Relaxed surfaces of ZnSiK2Se4 (I-42m)

Miller indices refer to the conventional cell with roughly a = 8.1 Å, c = 6.5 Å. A slab's termination, or an adsorbate's site, needn't be the most stable one. Unless it was free, the lattice is the bulk crystal's, which may come from another functional.

A (110) slab (6 K, 12 Se, 3 Si and 3 Zn atoms), relaxed in r2SCAN:
24
Lattice="6.4509 0 0 3.2254 5.6715 0 0 0 32.5744" pbc="T T F"
K 6.512 2.727 8.153
Se 4.662 0.004 8.802
Si 3.221 0.024 10.605
Se 1.754 1.776 10.644
Se 4.985 3.922 10.623
Zn 3.214 5.651 10.613
Se 4.693 0.018 12.371
K 6.451 2.852 13.447
K 3.226 2.843 13.459
Se 1.459 0.011 14.512
Zn 3.22 0.011 16.287
Si 6.447 0.011 16.287
Se 4.984 1.785 16.287
Se 8.208 3.909 16.287
Se 1.459 0.011 18.062
K 3.226 2.843 19.116
K 6.451 2.852 19.128
Se 4.693 0.018 20.203
Se 1.754 1.776 21.93
Si 3.221 0.024 21.969
Se 4.985 3.922 21.951
Zn 3.214 5.651 21.961
Se 4.662 0.004 23.772
K 6.512 2.727 24.422

A (110) slab (6 K, 12 Se, 3 Si and 3 Zn atoms), relaxed in r2SCAN with the first 11 atoms held:
24
Lattice="6.4509 0 0 3.2254 5.6715 0 0 0 31.5135" pbc="T T F"
Se 4.689 0 12.391
K 3.225 2.836 13.451
K 6.451 2.836 13.451
Se 1.464 0 14.512
Si 0 0 16.287
Zn 3.225 0 16.287
Se 4.987 1.775 16.287
Se 8.212 3.897 16.287
Se 1.464 0 18.062
K 3.225 2.836 19.123
K 6.451 2.836 19.123
K 6.55 2.553 7.939
K 3.325 3.119 7.939
Se 4.681 0 8.765
Si 3.255 0 10.605
Se 1.782 1.771 10.579
Se 5.007 3.9 10.579
Zn 0.003 0 10.691
Se 4.678 0 20.021
Si 3.195 0 21.802
Se 1.723 1.751 21.854
Se 4.948 3.921 21.854
Zn 6.402 0 21.983
Se 4.6 0 23.582

A (100) slab (6 K, 12 Se, 3 Si and 3 Zn atoms), relaxed in r2SCAN:
24
Lattice="6.4509 0 0 0 8.0206 0 0 0 26.0907" pbc="T T F"
Se 1.782 1.293 7.763
Se 4.669 6.728 7.763
Zn 0 0 8.927
Si 3.225 0 8.982
K 0 4.01 9.052
K 3.225 4.01 9.258
Se 4.706 1.256 10.244
Se 1.745 6.765 10.244
Se 1.46 2.747 11.8
Se 4.991 5.273 11.8
K 0 0 13.045
K 3.225 0 13.045
Si 0 4.01 13.045
Zn 3.225 4.01 13.045
Se 4.991 2.747 14.291
Se 1.46 5.273 14.291
Se 1.745 1.256 15.847
Se 4.706 6.765 15.847
K 3.225 4.01 16.832
K 0 4.01 17.038
Si 3.225 0 17.109
Zn 0 0 17.164
Se 4.669 1.293 18.327
Se 1.782 6.728 18.327

A (301) slab (10 K, 20 Se, 5 Si and 5 Zn atoms), relaxed in r2SCAN with the first 14 atoms held:
40
Lattice="8.0206 0 0 4.0103 10.4745 0 0 0 27.7582" pbc="T T F"
K 4.01 2.98 11.97
Si 8.021 2.98 11.97
Se 1.255 1.147 12.569
Se 6.766 8.067 12.72
K 4.01 5.959 13.205
Zn 8.021 5.959 13.205
Se 6.766 3.852 13.69
Se 5.265 0.297 13.841
K 4.01 8.939 14.44
Si 8.021 8.939 14.44
Se 9.276 7.106 15.039
Se 2.755 3.552 15.189
Zn 4.01 1.444 15.674
K 8.021 1.444 15.674
K 8.415 1.795 7.512
Se 2.76 6.755 7.755
Se 3.251 2.391 8.565
Zn 3.491 4.637 8.692
Se 5.262 9.373 8.931
K 7.971 6.945 9.366
Si 3.948 7.581 9.506
Se 5.143 5.768 10.213
Se 6.739 2.164 10.287
K 7.985 10.442 10.519
Zn 7.991 0.033 10.739
Se 10.665 8.458 11.207
Se 9.31 4.814 11.46
Se 6.754 9.849 16.181
Se 5.268 6.223 16.396
K 8.041 4.533 16.701
Si 4.009 4.365 16.911
Se 5.336 2.598 17.493
Se 10.873 9.332 17.696
K 8.065 7.762 18.163
Zn 4.017 7.169 18.254
Se 2.72 5.137 18.703
Si 4.456 10.01 19.05
Se 0.846 1.625 19.294
Se 5.357 8.304 20.104
K 3.797 2.405 20.199
